Relaxed structures from a DFT study of SiH3(NMe2) adsorbed on bare bixbyite Y2O3(111)

They can include metastable forms and reference structures, such as a clean host or a free molecule. Learned potentials proposed many of the starting structures, and made any amorphous part.

A slab (C2H9NO72SiY48), relaxed in r2SCAN+rVV10 with the first 40 atoms held:
133
Lattice="14.9658 0 0 -7.4829 12.9608 0 0 0 29" pbc="T T F"
O -0.028 6.558 5
O -1.793 9.699 5
O 1.81 9.658 5.001
O 3.585 6.307 5.317
O -3.818 6.697 5.316
O 0.222 12.912 5.317
O 9.199 3.11 5.449
O 7.665 6.412 5.45
O 10.955 0.029 5.457
O 5.573 3.434 5.451
O 2.027 3.454 5.459
O 9.457 9.473 5.458
Y 7.277 2.026 5.811
Y 9.565 5.29 5.811
Y 5.596 5.64 5.811
Y -0.003 8.639 5.75
Y -1.866 5.791 5.893
Y 3.393 8.45 5.894
Y -1.538 11.675 5.894
Y 11.103 2.109 6.04
Y 3.754 2.286 6.041
Y 1.62 5.535 6.039
Y 7.582 8.562 6.041
Y -3.504 8.785 6.039
Y 1.873 11.597 6.039
Y 0.318 2.337 6.259
Y -5.621 11.512 6.259
Y 5.294 12.068 6.259
O 1.976 0.774 6.368
O 13.301 1.325 6.368
O 7.161 10.857 6.368
O 5.379 0.816 6.641
O 11.563 4.25 6.64
O 5.496 7.889 6.642
O -0.355 4.382 6.806
O 3.86 10.463 6.805
O -3.515 11.072 6.805
O -1.696 7.598 7.076
O 1.743 7.694 7.076
O -0.058 10.624 7.076
O 7.555 2.281 7.967
O 5.676 5.275 7.974
O 9.211 5.391 7.968
O 11.009 1.896 8.209
O 3.621 2.485 8.213
O 7.819 8.579 8.22
O 0.29 2.111 8.443
O 2.006 5.126 8.358
O -4.05 8.658 8.361
O -5.809 11.654 8.437
O 2.028 12.122 8.352
O 5.497 12.158 8.442
Y 2.13 0.873 8.828
Y 5.585 1.337 8.804
Y 13.137 1.409 8.835
Y 11.02 4.164 8.811
Y 5.854 7.457 8.811
Y 7.167 10.679 8.838
Y -0.007 4.325 9.015
Y 7.481 4.309 9
Y -3.733 10.8 9.027
Y 3.719 10.796 9.015
Y 9.119 1.176 9.195
Y 3.949 4.478 9.222
Y 1.827 7.225 9.201
Y 9.392 7.277 9.195
Y -2.136 7.778 9.219
Y 0.271 10.914 9.214
O -0.289 6.523 9.588
O 1.952 9.441 9.605
O -1.713 9.959 9.641
O 4.036 0.004 9.662
O -2.011 3.497 9.689
O 5.441 9.473 9.674
O 7.167 0.066 9.793
O 11.34 6.149 9.823
O 3.969 6.743 9.822
O 5.755 3.233 10.048
O 9.284 3.366 10.038
O 7.408 6.33 10.034
O 13.246 0.929 10.974
O 1.682 0.994 10.984
O 7.537 11.016 10.978
O 0.342 4.249 11.229
O -4.042 10.582 11.229
O 3.603 11.132 11.234
O 9.506 0.761 11.35
O 3.39 4.386 11.385
O 9.57 7.786 11.353
O -1.972 7.851 11.623
O 1.661 7.3 11.665
O 0.299 10.728 11.725
Y -0.326 6.309 11.769
Y 2.156 9.523 11.787
Y -1.95 10.096 11.903
Y -3.944 12.868 11.946
Y 7.438 0.071 11.96
Y -1.624 3.109 12.002
Y 11.222 6.369 12.012
Y 3.856 6.528 11.994
Y 5.568 9.996 11.977
Y 11.565 0.187 12.138
Y 1.851 2.85 12.13
Y 8.98 9.785 12.066
Y 9.383 3.001 12.204
Y 5.407 3.334 12.214
Y 7.672 6.549 12.195
Y 7.441 12.956 12.273
O -1.956 12.233 12.375
O 7.322 2.229 12.57
O -2.026 5.184 12.585
O 9.408 5.194 12.577
O 5.754 5.499 12.583
O 3.983 8.609 12.589
O 7.182 8.615 12.579
O 3.798 1.957 12.703
O 11.389 2.321 12.72
O 0.026 2.058 13.036
O 5.666 11.939 13.04
O -5.658 11.82 13.228
H -4.231 8.161 14.175
H -5.458 9.736 14.171
N -3.144 9.964 14.287
H -2.46 7.954 14.36
Si -4.656 11.095 14.429
H -3.698 12.287 14.361
H -1.036 9.964 14.617
C -3.329 8.56 14.655
H -1.854 11.534 14.808
C -1.954 10.463 14.981
H -3.472 8.422 15.736
H -5.117 11.201 15.846
H -1.996 10.272 16.062

A slab (C2H9NO72SiY48), relaxed in r2SCAN+rVV10 with the first 40 atoms held:
133
Lattice="14.9658 0 0 -7.4829 12.9608 0 0 0 29" pbc="T T F"
O -0.028 6.558 5
O -1.793 9.699 5
O 1.81 9.658 5.001
O 3.585 6.307 5.317
O -3.818 6.697 5.316
O 0.222 12.912 5.317
O 9.199 3.11 5.449
O 7.665 6.412 5.45
O 10.955 0.029 5.457
O 5.573 3.434 5.451
O 2.027 3.454 5.459
O 9.457 9.473 5.458
Y 7.277 2.026 5.811
Y 9.565 5.29 5.811
Y 5.596 5.64 5.811
Y -0.003 8.639 5.75
Y -1.866 5.791 5.893
Y 3.393 8.45 5.894
Y -1.538 11.675 5.894
Y 11.103 2.109 6.04
Y 3.754 2.286 6.041
Y 1.62 5.535 6.039
Y 7.582 8.562 6.041
Y -3.504 8.785 6.039
Y 1.873 11.597 6.039
Y 0.318 2.337 6.259
Y -5.621 11.512 6.259
Y 5.294 12.068 6.259
O 1.976 0.774 6.368
O 13.301 1.325 6.368
O 7.161 10.857 6.368
O 5.379 0.816 6.641
O 11.563 4.25 6.64
O 5.496 7.889 6.642
O -0.355 4.382 6.806
O 3.86 10.463 6.805
O -3.515 11.072 6.805
O -1.696 7.598 7.076
O 1.743 7.694 7.076
O -0.058 10.624 7.076
O 7.554 2.288 7.978
O 5.679 5.281 7.979
O 9.206 5.405 7.976
O 10.993 1.896 8.213
O 3.624 2.485 8.215
O 7.815 8.577 8.215
O 0.293 2.103 8.441
O 2.007 5.131 8.355
O -4.055 8.651 8.355
O -5.798 11.652 8.44
O 2.026 12.139 8.365
O 5.504 12.156 8.442
Y 2.142 0.875 8.825
Y 5.587 1.344 8.816
Y 13.13 1.409 8.834
Y 11.013 4.161 8.807
Y 5.848 7.463 8.81
Y 7.174 10.67 8.845
Y 0.004 4.314 9.015
Y 7.481 4.327 9.015
Y -3.732 10.79 9.014
Y 3.726 10.802 9.024
Y 9.1 1.183 9.222
Y 3.945 4.485 9.22
Y 1.821 7.237 9.201
Y 9.38 7.302 9.228
Y -2.143 7.74 9.189
Y 0.277 10.942 9.22
O -0.289 6.511 9.592
O 1.965 9.45 9.61
O -1.704 9.914 9.583
O -2.009 3.508 9.677
O 5.444 9.47 9.686
O -3.431 12.945 9.695
O 7.133 0.081 9.844
O 11.319 6.144 9.826
O 3.959 6.745 9.82
O 5.746 3.253 10.043
O 9.286 3.37 10.052
O 7.407 6.363 10.06
O 13.213 0.94 10.963
O 1.708 1.034 10.964
O 7.558 10.964 10.972
O 0.361 4.244 11.23
O -3.947 10.573 11.237
O 3.601 11.147 11.241
O 9.479 0.762 11.402
O 3.396 4.39 11.4
O 9.593 7.842 11.396
O -1.976 7.82 11.606
O 0.257 10.764 11.593
O 1.65 7.326 11.667
Y -0.313 6.285 11.773
Y 2.148 9.554 11.793
Y -1.891 9.967 11.799
Y -1.623 3.102 11.993
Y 11.208 6.357 12.001
Y 3.845 6.547 11.992
Y 5.604 10 11.998
Y -4.026 12.818 11.973
Y 7.496 0.105 12.066
Y 1.87 2.846 12.147
Y 11.569 0.187 12.163
Y 9.38 3.03 12.216
Y 5.401 3.373 12.203
Y 7.681 6.627 12.227
Y 9.044 9.925 12.181
Y 14.955 -0.001 12.278
O 7.307 2.271 12.528
O -2.032 5.179 12.57
O 9.384 5.222 12.588
O 5.756 5.549 12.579
O 3.988 8.624 12.567
O 3.845 1.919 12.705
O 11.381 2.337 12.722
O 7.265 8.699 12.731
O -1.981 12.114 12.877
O 0.031 2.079 13.029
O -5.692 11.934 13.026
O 5.672 11.938 13.038
H -2.749 10.212 13.951
H -0.611 10.122 14.112
Si -1.543 11.322 14.301
H 1.453 10.956 14.508
N -0.028 12.454 14.5
H 6.188 1.134 14.883
C 1.153 11.837 15.086
H 1.997 12.541 15.109
C 7.09 0.675 15.293
H 7.884 1.428 15.271
H -2.136 11.588 15.64
H 0.995 11.499 16.122
H 6.894 0.41 16.342

A slab (C2H9NO72SiY48), relaxed in r2SCAN+rVV10 with the first 40 atoms held:
133
Lattice="14.9658 0 0 -7.4829 12.9608 0 0 0 29" pbc="T T F"
O -0.028 6.558 5
O -1.793 9.699 5
O 1.81 9.658 5.001
O 3.585 6.307 5.317
O -3.818 6.697 5.316
O 0.222 12.912 5.317
O 9.199 3.11 5.449
O 7.665 6.412 5.45
O 10.955 0.029 5.457
O 5.573 3.434 5.451
O 2.027 3.454 5.459
O 9.457 9.473 5.458
Y 7.277 2.026 5.811
Y 9.565 5.29 5.811
Y 5.596 5.64 5.811
Y -0.003 8.639 5.75
Y -1.866 5.791 5.893
Y 3.393 8.45 5.894
Y -1.538 11.675 5.894
Y 11.103 2.109 6.04
Y 3.754 2.286 6.041
Y 1.62 5.535 6.039
Y 7.582 8.562 6.041
Y -3.504 8.785 6.039
Y 1.873 11.597 6.039
Y 0.318 2.337 6.259
Y -5.621 11.512 6.259
Y 5.294 12.068 6.259
O 1.976 0.774 6.368
O 13.301 1.325 6.368
O 7.161 10.857 6.368
O 5.379 0.816 6.641
O 11.563 4.25 6.64
O 5.496 7.889 6.642
O -0.355 4.382 6.806
O 3.86 10.463 6.805
O -3.515 11.072 6.805
O -1.696 7.598 7.076
O 1.743 7.694 7.076
O -0.058 10.624 7.076
O 7.553 2.285 7.98
O 5.677 5.281 7.979
O 9.201 5.4 7.975
O 10.992 1.894 8.214
O 3.622 2.484 8.216
O 7.812 8.577 8.214
O 0.296 2.101 8.442
O 2.007 5.133 8.355
O -4.061 8.651 8.355
O -5.796 11.65 8.441
O 2.022 12.14 8.366
O 5.502 12.156 8.441
Y 2.143 0.872 8.828
Y 5.582 1.35 8.812
Y 13.132 1.41 8.834
Y 11.011 4.159 8.807
Y 5.845 7.463 8.81
Y 7.171 10.671 8.84
Y 0.005 4.317 9.015
Y 7.479 4.327 9.019
Y -3.728 10.785 9.015
Y 3.723 10.802 9.026
Y 9.102 1.184 9.223
Y 3.943 4.488 9.222
Y 1.819 7.242 9.203
Y 9.377 7.299 9.223
Y -2.144 7.739 9.189
Y 0.275 10.936 9.219
O -0.286 6.51 9.589
O 1.961 9.453 9.618
O -1.701 9.912 9.556
O -2.009 3.508 9.674
O 5.442 9.472 9.685
O -3.424 12.942 9.702
O 7.125 0.084 9.847
O 11.311 6.14 9.82
O 3.956 6.747 9.821
O 5.741 3.256 10.044
O 9.285 3.367 10.054
O 7.405 6.363 10.06
O 13.216 0.941 10.961
O 1.719 1.026 10.968
O 7.554 10.97 10.967
O 0.361 4.245 11.229
O 3.599 11.152 11.241
O -3.936 10.573 11.254
O 9.461 0.756 11.411
O 3.392 4.395 11.403
O 9.589 7.846 11.388
O -1.983 7.808 11.577
O 0.247 10.764 11.607
O 1.644 7.335 11.674
Y -0.319 6.29 11.774
Y 2.144 9.563 11.807
Y -1.883 9.968 11.8
Y 7.462 0.138 12.039
Y -1.622 3.105 11.989
Y 11.207 6.358 11.993
Y 3.839 6.554 11.994
Y 5.6 10.005 11.996
Y -4.005 12.821 11.978
Y 1.871 2.846 12.144
Y 11.568 0.191 12.162
Y 9.377 3.034 12.222
Y 5.396 3.384 12.208
Y 7.678 6.63 12.227
Y 9.035 9.922 12.165
Y 14.958 0.002 12.274
O 7.296 2.282 12.504
O -2.035 5.181 12.573
O 9.38 5.226 12.585
O 5.752 5.56 12.578
O 3.988 8.63 12.565
O 3.85 1.916 12.691
O 11.38 2.342 12.704
O 7.264 8.705 12.728
O -1.956 12.023 12.942
O 0.033 2.079 13.025
O -5.683 11.938 13.023
O 5.674 11.944 13.034
H -4.131 9.007 14.266
N -2.164 9.822 14.255
H -4.049 10.795 14.251
H -0.188 12.763 14.267
Si -1.208 11.502 14.388
H 0.039 10.643 14.48
H -2.058 7.745 14.646
H -0.499 8.596 14.648
C -3.567 9.893 14.636
C -1.554 8.683 14.924
H -3.704 9.89 15.727
H -1.787 11.959 15.681
H -1.597 8.762 16.021

A slab (C2H9NO72SiY48), relaxed in r2SCAN+rVV10 with the first 40 atoms held:
133
Lattice="14.9658 0 0 -7.4829 12.9608 0 0 0 29" pbc="T T F"
O -0.028 6.558 5
O -1.793 9.699 5
O 1.81 9.658 5.001
O 3.585 6.307 5.317
O -3.818 6.697 5.316
O 0.222 12.912 5.317
O 9.199 3.11 5.449
O 7.665 6.412 5.45
O 10.955 0.029 5.457
O 5.573 3.434 5.451
O 2.027 3.454 5.459
O 9.457 9.473 5.458
Y 7.277 2.026 5.811
Y 9.565 5.29 5.811
Y 5.596 5.64 5.811
Y -0.003 8.639 5.75
Y -1.866 5.791 5.893
Y 3.393 8.45 5.894
Y -1.538 11.675 5.894
Y 11.103 2.109 6.04
Y 3.754 2.286 6.041
Y 1.62 5.535 6.039
Y 7.582 8.562 6.041
Y -3.504 8.785 6.039
Y 1.873 11.597 6.039
Y 0.318 2.337 6.259
Y -5.621 11.512 6.259
Y 5.294 12.068 6.259
O 1.976 0.774 6.368
O 13.301 1.325 6.368
O 7.161 10.857 6.368
O 5.379 0.816 6.641
O 11.563 4.25 6.64
O 5.496 7.889 6.642
O -0.355 4.382 6.806
O 3.86 10.463 6.805
O -3.515 11.072 6.805
O -1.696 7.598 7.076
O 1.743 7.694 7.076
O -0.058 10.624 7.076
O 7.552 2.275 7.972
O 5.675 5.274 7.975
O 9.208 5.389 7.97
O 11 1.892 8.213
O 3.62 2.483 8.215
O 7.82 8.583 8.222
O 0.29 2.112 8.442
O 2.006 5.128 8.356
O -4.049 8.654 8.356
O -5.799 11.656 8.439
O 2.029 12.128 8.356
O 5.509 12.156 8.446
Y 2.124 0.877 8.831
Y 5.581 1.342 8.801
Y 13.136 1.408 8.839
Y 11.012 4.157 8.809
Y 5.855 7.463 8.812
Y 7.184 10.684 8.883
Y -0.007 4.327 9.014
Y 7.476 4.312 9.004
Y -3.745 10.792 9.012
Y 3.737 10.796 9.017
Y 9.108 1.176 9.213
Y 3.947 4.481 9.223
Y 1.828 7.227 9.202
Y 9.384 7.281 9.2
Y -2.142 7.76 9.207
Y 0.296 10.922 9.205
O -0.292 6.53 9.591
O 1.966 9.442 9.599
O -1.699 9.952 9.613
O -2.013 3.505 9.675
O 5.453 9.475 9.686
O -3.442 12.954 9.669
O 7.14 0.061 9.813
O 11.339 6.144 9.819
O 3.968 6.743 9.822
O 5.751 3.234 10.05
O 9.275 3.359 10.044
O 7.406 6.333 10.036
O 13.226 0.942 10.974
O 1.678 1 10.979
O 7.56 11.016 11.022
O 0.349 4.265 11.218
O -3.998 10.562 11.223
O 3.604 11.137 11.224
O 9.46 0.748 11.378
O 3.392 4.386 11.389
O 9.581 7.784 11.353
O -1.983 7.859 11.639
O 1.662 7.311 11.664
O 0.295 10.732 11.686
Y -0.321 6.309 11.774
Y 2.176 9.532 11.782
Y -1.897 10.081 11.807
Y -3.955 12.841 11.916
Y 7.39 0.073 11.984
Y -1.641 3.122 11.987
Y 11.209 6.354 12.005
Y 3.858 6.534 11.996
Y 5.604 10.004 11.996
Y 11.546 0.19 12.134
Y 1.848 2.85 12.126
Y 9.359 2.997 12.213
Y 5.391 3.339 12.216
Y 7.67 6.558 12.202
Y 9.058 9.774 12.151
Y 14.899 0.03 12.334
O -1.989 12.165 12.527
O 7.29 2.221 12.576
O -2.028 5.194 12.58
O 9.398 5.188 12.573
O 5.751 5.504 12.584
O 3.996 8.613 12.577
O 7.21 8.616 12.607
O 3.802 1.927 12.69
O 11.367 2.334 12.701
O 0.008 2.114 13.012
O 5.631 11.95 13.034
O -5.629 11.905 13.176
H -3.262 10.822 14.065
H -3.016 9.041 14.197
N -5.032 9.723 14.393
C -3.606 9.911 14.567
Si -6.058 11.488 14.767
H 7.728 10.579 14.949
H -6.906 12.786 14.892
H 10.012 7.688 15.011
H 8.42 8.473 15.127
C 9.493 8.633 15.249
H -3.326 10.023 15.627
H -5.15 11.732 15.933
H 9.688 8.836 16.315
